Relaxed structures: Cu(111) on WO3(−101) (monoclinic tungsten trioxide structure)

The metal film is strained to fit the substrate, and the learned potential PET-MAD placed it. DFT then relaxed the substrate's upper half and the film's two nearest planes, with the rest of the film rigid.

The substrate's slab alone (96 O and 32 W atoms), relaxed in r2SCAN+rVV10:
128
Lattice="0 7.4324 0 -15.2388 0 0 0 0 35.2326" pbc="T T F"
O -11.168 0.102 5.5
O -3.549 0.102 5.5
O -10.736 3.643 5.501
O -3.116 3.643 5.501
W -11.04 0.087 7.182
W -3.421 0.087 7.182
W -10.818 3.783 7.18
W -3.199 3.783 7.18
O -10.7 5.615 7.352
O -3.081 5.615 7.352
O -11.15 1.896 7.521
O -3.531 1.896 7.521
O -9.256 0.184 7.977
O -1.636 0.184 7.977
O -9.154 3.516 8.002
O -1.534 3.516 8.002
O -12.568 3.947 8.006
O -4.948 3.947 8.006
O -12.684 7.19 8.013
O -5.064 7.19 8.013
O -13.097 1.789 9.605
O -5.478 1.789 9.605
O -14.658 3.962 9.605
O -7.039 3.962 9.605
O -14.818 7.053 9.626
O -7.199 7.053 9.626
O -9.336 5.498 9.701
O -1.716 5.498 9.701
W -12.655 3.512 9.832
W -5.035 3.512 9.832
W -9.236 7.284 9.821
W -1.616 7.284 9.821
W -8.735 3.585 9.886
W -1.115 3.585 9.886
W -13.09 7.227 9.907
W -5.47 7.227 9.907
O -10.971 0.192 10.033
O -3.351 0.192 10.033
O -8.686 1.796 10.076
O -1.067 1.796 10.076
O -10.899 3.38 10.058
O -3.28 3.38 10.058
O -12.616 5.517 10.191
O -4.997 5.517 10.191
O -13.131 0.277 11.705
O -5.512 0.277 11.705
O -13.153 3.433 11.713
O -5.533 3.433 11.713
O -8.776 3.978 11.703
O -1.157 3.978 11.703
O -8.792 7.16 11.707
O -1.172 7.16 11.707
O -10.873 0.377 13.228
O -3.254 0.377 13.228
O -10.969 3.509 13.229
O -3.35 3.509 13.229
O -12.62 5.64 13.18
O -5.001 5.64 13.18
O -8.666 1.931 13.272
O -1.046 1.931 13.272
W -8.751 0.159 13.502
W -1.131 0.159 13.502
W -13.065 3.93 13.497
W -5.446 3.93 13.497
W -12.588 0.213 13.574
W -4.968 0.213 13.574
W -9.283 3.876 13.569
W -1.663 3.876 13.569
O -14.785 4.099 13.812
O -7.167 4.099 13.812
O -9.373 5.649 13.782
O -1.754 5.649 13.781
O -14.68 7.218 13.813
O -7.06 7.218 13.815
O -13.048 1.923 13.855
O -5.429 1.925 13.856
O -9.24 0.285 15.378
O -1.62 0.281 15.378
O -9.234 3.442 15.375
O -1.607 3.442 15.372
O -12.519 3.971 15.35
O -4.91 3.973 15.359
O -12.506 7.17 15.36
O -4.875 7.181 15.357
O -8.703 5.539 16.895
O -1.085 5.538 16.897
O -7.069 0.219 17.034
O -14.675 0.251 17.043
O -4.78 1.808 16.996
O -12.429 1.875 16.991
O -7.005 3.388 17.035
O -14.615 3.423 17.05
W -12.911 0.148 17.228
W -8.762 3.527 17.248
W -4.842 3.595 17.181
W -12.491 3.871 17.207
W -9.189 7.245 17.176
W -1.572 7.246 17.178
W -5.336 7.297 17.244
W -1.139 3.535 17.253
O -3.144 3.985 17.446
O -5.445 5.513 17.352
O -13.014 5.58 17.374
O -9.213 1.809 17.481
O -1.574 1.806 17.474
O -10.757 4.029 17.455
O -10.921 7.083 17.451
O -3.298 7.061 17.456
O -12.96 0.199 19.096
O -5.351 0.194 19.087
O -12.868 3.515 19.073
O -5.253 3.537 19.062
O -1.063 3.938 19.086
O -8.675 3.96 19.08
O -8.779 7.211 19.07
O -1.162 7.198 19.066
O -14.865 1.874 19.596
O -7.239 1.909 19.559
O -14.416 5.593 19.648
O -6.798 5.631 19.707
W -14.742 0.033 19.887
W -7.131 0.099 19.894
W -14.54 3.745 19.889
W -6.922 3.799 19.888
O -14.864 0.017 21.567
O -7.245 0.107 21.577
O -14.438 3.683 21.571
O -6.841 3.672 21.567

The substrate's slab alone (96 O and 32 W atoms), relaxed in r2SCAN+rVV10:
128
Lattice="0 7.4324 0 -15.2388 0 0 0 0 35.2326" pbc="T T F"
O -11.168 0.102 5.5
O -3.549 0.102 5.5
O -10.736 3.643 5.501
O -3.116 3.643 5.501
W -11.04 0.087 7.182
W -3.421 0.087 7.182
W -10.818 3.783 7.18
W -3.199 3.783 7.18
O -10.7 5.615 7.352
O -3.081 5.615 7.352
O -11.15 1.896 7.521
O -3.531 1.896 7.521
O -9.256 0.184 7.977
O -1.636 0.184 7.977
O -9.154 3.516 8.002
O -1.534 3.516 8.002
O -12.568 3.947 8.006
O -4.948 3.947 8.006
O -12.684 7.19 8.013
O -5.064 7.19 8.013
O -13.097 1.789 9.605
O -5.478 1.789 9.605
O -14.658 3.962 9.605
O -7.039 3.962 9.605
O -14.818 7.053 9.626
O -7.199 7.053 9.626
O -9.336 5.498 9.701
O -1.716 5.498 9.701
W -12.655 3.512 9.832
W -5.035 3.512 9.832
W -9.236 7.284 9.821
W -1.616 7.284 9.821
W -8.735 3.585 9.886
W -1.115 3.585 9.886
W -13.09 7.227 9.907
W -5.47 7.227 9.907
O -10.971 0.192 10.033
O -3.351 0.192 10.033
O -8.686 1.796 10.076
O -1.067 1.796 10.076
O -10.899 3.38 10.058
O -3.28 3.38 10.058
O -12.616 5.517 10.191
O -4.997 5.517 10.191
O -13.131 0.277 11.705
O -5.512 0.277 11.705
O -13.153 3.433 11.713
O -5.533 3.433 11.713
O -8.776 3.978 11.703
O -1.157 3.978 11.703
O -8.792 7.16 11.707
O -1.172 7.16 11.707
O -10.873 0.377 13.228
O -3.254 0.377 13.228
O -10.969 3.509 13.229
O -3.35 3.509 13.229
O -12.62 5.64 13.18
O -5.001 5.64 13.18
O -8.666 1.931 13.272
O -1.046 1.931 13.272
W -8.751 0.159 13.502
W -1.131 0.159 13.502
W -13.065 3.93 13.497
W -5.446 3.93 13.497
W -12.588 0.213 13.574
W -4.968 0.213 13.574
W -9.283 3.876 13.569
W -1.663 3.876 13.569
O -14.786 4.099 13.807
O -7.166 4.099 13.807
O -9.372 5.649 13.765
O -1.753 5.649 13.765
O -14.676 7.221 13.807
O -7.056 7.221 13.807
O -13.043 1.924 13.858
O -5.424 1.924 13.858
O -9.24 0.246 15.372
O -1.62 0.246 15.372
O -9.231 3.458 15.368
O -1.612 3.458 15.368
O -12.537 3.981 15.368
O -4.917 3.981 15.368
O -12.506 7.159 15.361
O -4.887 7.159 15.361
O -13.049 1.796 16.89
O -5.43 1.796 16.89
O -9.356 5.507 17.011
O -1.736 5.507 17.011
O -14.75 7.08 17.025
O -7.13 7.08 17.025
O -14.683 3.912 17.051
O -7.063 3.912 17.051
W -12.565 3.501 17.169
W -4.946 3.501 17.169
W -12.994 7.218 17.242
W -5.374 7.218 17.242
W -9.295 7.295 17.193
W -1.676 7.295 17.193
W -8.798 3.563 17.253
W -1.179 3.563 17.253
O -8.69 1.778 17.365
O -1.07 1.778 17.365
O -10.835 3.321 17.441
O -3.216 3.321 17.441
O -10.99 0.252 17.462
O -3.371 0.252 17.462
O -12.542 5.501 17.462
O -4.923 5.501 17.462
O -13.075 0.223 19.069
O -5.456 0.223 19.069
O -12.967 3.477 19.061
O -5.348 3.477 19.061
O -8.783 3.893 19.1
O -1.163 3.893 19.1
O -8.876 7.236 19.074
O -1.257 7.236 19.074
O -14.505 5.61 19.554
O -6.886 5.61 19.554
O -14.943 1.896 19.709
O -7.324 1.896 19.709
W -14.825 0.066 19.892
W -7.206 0.066 19.892
W -14.616 3.8 19.889
W -6.997 3.8 19.889
O -14.495 3.81 21.57
O -6.876 3.81 21.57
O -14.902 7.368 21.571
O -7.283 7.368 21.571

The strained film alone (84 Cu atoms), relaxed in r2SCAN+rVV10:
84
Lattice="0 7.4324 0 -15.2388 0 0 0 0 35.2326" pbc="T T F"
Cu -13.972 0.21 23.852
Cu -9.618 0.564 23.852
Cu -5.264 0.918 23.852
Cu -0.91 1.272 23.852
Cu -11.795 1.626 23.852
Cu -7.441 1.98 23.852
Cu -3.087 2.334 23.852
Cu -13.972 2.688 23.852
Cu -9.618 3.042 23.852
Cu -5.264 3.396 23.852
Cu -0.91 3.75 23.852
Cu -11.795 4.104 23.852
Cu -7.441 4.457 23.852
Cu -3.087 4.811 23.852
Cu -13.972 5.165 23.852
Cu -9.618 5.519 23.852
Cu -5.264 5.873 23.852
Cu -0.91 6.227 23.852
Cu -11.795 6.581 23.852
Cu -7.441 6.935 23.852
Cu -3.087 7.289 23.852
Cu -1.672 0.084 25.904
Cu -12.557 0.438 25.904
Cu -8.203 0.792 25.904
Cu -3.849 1.145 25.904
Cu -14.734 1.499 25.904
Cu -10.38 1.853 25.904
Cu -6.026 2.207 25.904
Cu -1.672 2.561 25.904
Cu -12.557 2.915 25.904
Cu -8.203 3.269 25.904
Cu -3.849 3.623 25.904
Cu -14.734 3.977 25.904
Cu -10.38 4.331 25.904
Cu -6.026 4.685 25.904
Cu -1.672 5.039 25.904
Cu -12.557 5.393 25.904
Cu -8.203 5.746 25.904
Cu -3.849 6.1 25.904
Cu -14.734 6.454 25.904
Cu -10.38 6.808 25.904
Cu -6.026 7.162 25.904
Cu -0.252 0.304 27.965
Cu -11.137 0.658 27.965
Cu -6.783 1.012 27.965
Cu -2.429 1.366 27.965
Cu -13.314 1.72 27.965
Cu -8.96 2.074 27.965
Cu -4.606 2.428 27.965
Cu -0.252 2.782 27.965
Cu -11.137 3.136 27.965
Cu -6.783 3.49 27.965
Cu -2.429 3.844 27.965
Cu -13.314 4.198 27.965
Cu -8.96 4.552 27.965
Cu -4.606 4.905 27.965
Cu -0.252 5.259 27.965
Cu -11.137 5.613 27.965
Cu -6.783 5.967 27.965
Cu -2.429 6.321 27.965
Cu -13.314 6.675 27.965
Cu -8.96 7.029 27.965
Cu -4.606 7.383 27.965
Cu -3.155 0.069 30.021
Cu -14.039 0.422 30.021
Cu -9.685 0.776 30.021
Cu -5.331 1.13 30.021
Cu -0.978 1.484 30.021
Cu -11.862 1.838 30.021
Cu -7.508 2.192 30.021
Cu -3.155 2.546 30.021
Cu -14.039 2.9 30.021
Cu -9.685 3.254 30.021
Cu -5.331 3.608 30.021
Cu -0.978 3.962 30.021
Cu -11.862 4.316 30.021
Cu -7.508 4.67 30.021
Cu -3.155 5.023 30.021
Cu -14.039 5.377 30.021
Cu -9.685 5.731 30.021
Cu -5.331 6.085 30.021
Cu -0.978 6.439 30.021
Cu -11.862 6.793 30.021
Cu -7.508 7.147 30.021
